Relaxed point defects in Cu2ZnSiTe2Se2 (C2)

Each is one defect in a periodic cell, named by the atoms that it adds and removes. Nearby atoms may have rearranged, and its site needn't be the most stable one. Unless it was free, the lattice is the bulk crystal's, which may come from another functional.

Sb in place of one Si atom (Cu12SbSe12Si5Te12Zn6, charge -1), loosely relaxed in r2SCAN:
48
Lattice="-3.8809 8.6401 -5.1669 3.8809 8.6401 5.1669 5.02 0 -10.3143" pbc="T T T"
Se 2.317 10.213 -13.689
Cu 2.588 11.534 -11.76
Cu 2.568 5.666 -11.693
Te 0.683 7.169 -10.897
Zn 4.857 8.546 -10.294
Te 3.072 4.298 -9.617
Te 2.919 10.186 -9.614
Cu 1.101 8.564 -8.834
Se 5.596 7.131 -8.378
Se -0.766 10.046 -8.355
Se 5.628 12.932 -8.334
Sb 3.769 0.49 -7.728
Si 3.767 5.852 -7.734
Si 3.766 11.681 -7.735
Se 1.937 7.132 -7.09
Se 1.903 12.931 -7.136
Cu 0.015 5.748 -6.595
Cu 6.433 8.564 -6.635
Cu 0.033 11.497 -6.607
Te 4.462 4.296 -5.851
Te -1.857 7.295 -5.852
Te 4.612 10.186 -5.856
Zn 2.674 8.546 -5.174
Zn 2.497 14.339 -5.152
Zn 2.36 2.791 -5.149
Te 6.85 7.173 -4.569
Te 0.451 4.444 -4.45
Te 0.713 10.172 -4.545
Cu 4.964 5.668 -3.775
Cu -1.078 8.563 -3.808
Cu 4.944 11.536 -3.711
Se 3.138 7.137 -3.18
Se 3.086 12.964 -3.178
Si 1.256 0.163 -2.578
Si 1.257 5.923 -2.576
Si 1.256 11.671 -2.578
Se -0.626 7.136 -1.973
Se -0.573 12.964 -1.976
Se 5.217 10.214 -1.783
Cu 3.591 8.566 -1.346
Te 2.063 4.445 -0.703
Te 1.798 10.173 -0.61
Zn 0.153 2.792 -0.006
Zn 0.015 14.34 -0.003
Te 4.368 7.293 0.696
Cu 2.499 5.747 1.442
Cu 2.48 11.498 1.453
Se 3.279 10.047 3.201

Sb in place of one Si atom (Cu32SbSe32Si15Te32Zn16, charge +1), loosely relaxed in r2SCAN:
128
Lattice="15.2917 0 -5.1377 5.02 11.5201 -10.3143 -5.02 11.5201 10.3143" pbc="T T T"
Se 16.89 13.049 -12.212
Cu 15.181 11.482 -11.697
Te 13.362 13.064 -10.946
Zn 17.773 8.505 -10.269
Zn 11.401 11.392 -10.302
Zn 17.739 14.339 -10.241
Te 9.451 13.074 -9.663
Te 15.789 10.144 -9.622
Te 15.758 15.95 -9.61
Cu 13.904 8.604 -8.869
Cu 7.642 11.479 -8.91
Cu 13.902 14.392 -8.838
Se 5.911 13.016 -8.413
Se 12.038 10.021 -8.33
Se 12.029 15.8 -8.329
Si 16.542 5.895 -7.715
Si 10.181 8.755 -7.73
Sb 3.759 11.714 -7.706
Si 10.17 14.546 -7.713
Se 14.673 7.141 -7.12
Se 8.325 10.02 -7.128
Se 14.688 12.909 -7.118
Se 8.328 15.832 -7.128
Se 14.68 18.672 -7.129
Cu 12.798 5.718 -6.567
Cu 6.485 8.552 -6.589
Cu 12.804 11.496 -6.574
Cu 6.464 14.423 -6.574
Cu 12.806 17.256 -6.574
Te 10.919 7.26 -5.817
Te 10.918 13.025 -5.823
Te 4.504 15.872 -5.828
Te 10.91 18.783 -5.844
Te 4.624 9.997 -5.683
Zn 8.893 5.681 -5.184
Zn 15.281 8.537 -5.133
Zn 8.91 11.434 -5.135
Zn 8.904 17.199 -5.119
Te 13.201 21.565 -4.58
Te 13.299 4.367 -4.47
Te 13.285 10.156 -4.468
Te 6.902 13.039 -4.479
Te 13.28 15.918 -4.469
Te 6.884 18.788 -4.48
Te 6.89 7.267 -4.442
Cu 11.328 2.919 -3.728
Cu 4.993 5.735 -3.716
Cu 11.401 8.618 -3.71
Cu 5.033 11.491 -3.681
Cu 11.395 14.377 -3.713
Cu 5.004 17.239 -3.728
Cu 11.333 20.093 -3.711
Se 9.471 4.318 -3.179
Se 3.125 7.141 -3.165
Se 9.526 10.026 -3.17
Se 3.131 12.892 -3.191
Se 9.52 15.781 -3.17
Se 3.134 18.656 -3.185
Se 9.486 21.536 -3.171
Si 7.63 3.021 -2.578
Si 1.255 11.648 -2.574
Si 7.649 14.534 -2.562
Si 1.259 17.423 -2.57
Si 7.624 20.275 -2.559
Si 7.656 8.79 -2.549
Se 5.777 4.278 -1.975
Se 12.177 7.142 -1.969
Se 12.172 12.911 -1.969
Se 5.781 15.783 -1.977
Se 12.162 18.662 -1.959
Se 5.769 21.546 -1.975
Se 5.791 10.031 -1.933
Cu 3.897 2.866 -1.454
Cu 10.285 5.753 -1.416
Cu 3.894 8.625 -1.42
Cu 10.293 11.5 -1.417
Cu 3.9 14.37 -1.435
Cu 10.277 17.249 -1.411
Cu 3.899 20.122 -1.429
Te 2.04 4.412 -0.683
Te 8.398 7.273 -0.658
Te 2.003 10.145 -0.67
Te 8.406 13.029 -0.663
Te 2.016 15.904 -0.68
Te 8.39 18.774 -0.66
Te 2.018 21.655 -0.678
Zn 0.049 2.816 -0.05
Zn 6.386 5.678 0.01
Zn 6.393 11.454 0.021
Zn 0.004 14.313 0.012
Zn 12.773 14.31 0.011
Zn 6.384 17.171 0.011
Zn 0.023 20.037 -0.019
Te 4.386 7.283 0.678
Te 10.778 10.155 0.686
Te 4.376 13.038 0.677
Te 10.768 15.913 0.694
Te 4.391 18.788 0.676
Cu 2.498 5.754 1.436
Cu 8.889 8.627 1.444
Cu 2.49 11.501 1.438
Cu 2.505 17.253 1.429
Cu 8.881 14.374 1.452
Se 0.611 7.135 1.982
Se 7.002 10.024 1.965
Se 0.616 12.906 1.979
Se 7.005 15.779 1.985
Se 0.622 18.653 1.965
Si -1.255 5.876 2.583
Si 5.13 8.784 2.583
Si -1.254 11.653 2.582
Si 5.134 14.533 2.585
Si -1.256 17.409 2.581
Se 3.261 10.028 3.18
Se 9.658 12.901 3.195
Se 3.264 15.785 3.176
Cu 1.381 8.613 3.733
Cu 7.758 11.492 3.711
Cu 1.385 14.374 3.735
Te -0.503 10.145 4.486
Te 5.878 13.03 4.493
Te -0.501 15.908 4.485
Zn -2.508 8.54 5.159
Zn 3.868 11.425 5.16
Te 1.864 13.03 5.837
Cu -0.023 11.496 6.595
Se -1.9 12.903 7.129
Si -3.763 11.648 7.736

Sb in place of one Si atom (Cu32SbSe32Si15Te32Zn16, atomic moments summing to 0.7 μB), loosely relaxed in r2SCAN:
128
Lattice="15.2917 0 -5.1377 5.02 11.5201 -10.3143 -5.02 11.5201 10.3143" pbc="T T T"
Sb 19.046 11.832 -12.878
Se 16.787 13.07 -12.142
Cu 15.123 11.446 -11.683
Te 13.334 13.066 -10.941
Zn 17.788 8.53 -10.291
Zn 11.406 11.38 -10.303
Zn 17.707 14.34 -10.255
Te 9.488 13.073 -9.671
Te 15.785 10.138 -9.616
Te 15.753 15.96 -9.602
Cu 13.91 8.593 -8.859
Cu 7.691 11.457 -8.923
Cu 13.899 14.393 -8.84
Se 6.034 13.068 -8.453
Se 12.04 10.01 -8.324
Se 12.033 15.811 -8.324
Si 10.178 8.751 -7.724
Si 16.542 11.649 -7.715
Si 10.176 14.551 -7.716
Si 16.536 17.429 -7.7
Se 14.677 7.128 -7.114
Se 8.321 10.014 -7.129
Se 14.679 12.908 -7.118
Se 8.341 15.844 -7.126
Se 14.678 18.686 -7.117
Cu 6.453 8.584 -6.583
Cu 12.799 11.491 -6.569
Cu 6.479 14.435 -6.575
Cu 12.806 17.268 -6.568
Cu 12.805 5.7 -6.55
Te 10.926 7.252 -5.816
Te 10.913 13.023 -5.821
Te 4.498 15.854 -5.83
Te 10.901 18.783 -5.842
Te 4.57 10.034 -5.723
Zn 8.891 5.681 -5.174
Zn 15.286 8.533 -5.135
Zn 8.901 11.429 -5.139
Zn 8.909 17.201 -5.122
Te 13.218 21.559 -4.573
Te 13.31 4.346 -4.462
Te 6.905 7.274 -4.457
Te 13.285 10.149 -4.463
Te 6.888 13.035 -4.487
Te 13.281 15.919 -4.467
Te 6.877 18.779 -4.483
Cu 11.335 2.909 -3.709
Cu 4.996 5.754 -3.728
Cu 11.398 8.611 -3.708
Cu 5.006 11.493 -3.703
Cu 11.397 14.377 -3.714
Cu 4.997 17.224 -3.74
Cu 11.341 20.098 -3.712
Se 9.468 4.317 -3.181
Se 3.126 7.16 -3.183
Se 9.525 10.024 -3.168
Se 3.116 12.902 -3.19
Se 9.518 15.778 -3.168
Se 3.13 18.646 -3.187
Se 9.483 21.524 -3.174
Si 7.627 3.03 -2.576
Si 1.267 5.904 -2.587
Si 7.651 8.786 -2.555
Si 7.647 14.524 -2.567
Si 7.622 20.267 -2.565
Se 5.773 4.294 -1.983
Se 12.179 7.136 -1.969
Se 5.788 10.038 -1.954
Se 12.172 12.909 -1.967
Se 5.779 15.776 -1.977
Se 12.162 18.661 -1.964
Se 5.765 21.535 -1.98
Cu 3.901 2.872 -1.45
Cu 10.28 5.753 -1.417
Cu 3.896 8.631 -1.428
Cu 10.292 11.497 -1.414
Cu 3.892 14.367 -1.431
Cu 10.284 17.246 -1.413
Cu 3.889 20.114 -1.434
Te 2.046 4.429 -0.691
Te 8.399 7.282 -0.655
Te 2.001 10.146 -0.67
Te 8.406 13.027 -0.659
Te 2.011 15.907 -0.675
Te 8.393 18.77 -0.66
Te 2.013 21.652 -0.676
Zn 0.091 2.812 -0.019
Zn 6.388 5.681 0.007
Zn 6.388 11.441 0.01
Zn -0.001 14.311 0.007
Zn 12.777 14.31 0.016
Zn 6.384 17.166 0.014
Zn 0.001 20.057 0
Te 4.386 7.291 0.671
Te 10.782 10.155 0.69
Te 4.377 13.037 0.681
Te 10.77 15.912 0.694
Te 4.385 18.784 0.677
Cu 2.504 5.76 1.437
Cu 8.887 8.633 1.449
Cu 2.49 11.5 1.437
Cu 2.494 17.254 1.435
Cu 8.888 14.366 1.46
Se 0.609 7.133 1.982
Se 6.997 10.032 1.964
Se 0.614 12.906 1.979
Se 7.007 15.772 1.991
Se 0.619 18.66 1.975
Si -1.253 5.864 2.584
Si 5.132 8.785 2.582
Si -1.254 11.652 2.582
Si 5.136 14.525 2.597
Si -1.256 17.415 2.581
Se 3.261 10.029 3.181
Se 9.67 12.905 3.211
Se 3.267 15.785 3.178
Cu 1.382 8.61 3.731
Cu 7.773 11.487 3.722
Cu 1.384 14.376 3.736
Te -0.504 10.141 4.484
Te 5.895 13.024 4.506
Te -0.501 15.91 4.484
Zn -2.511 8.533 5.159
Zn 3.876 11.426 5.162
Te 1.87 13.03 5.838
Cu -0.02 11.495 6.592
Se -1.895 12.904 7.131
Si -3.76 11.65 7.744
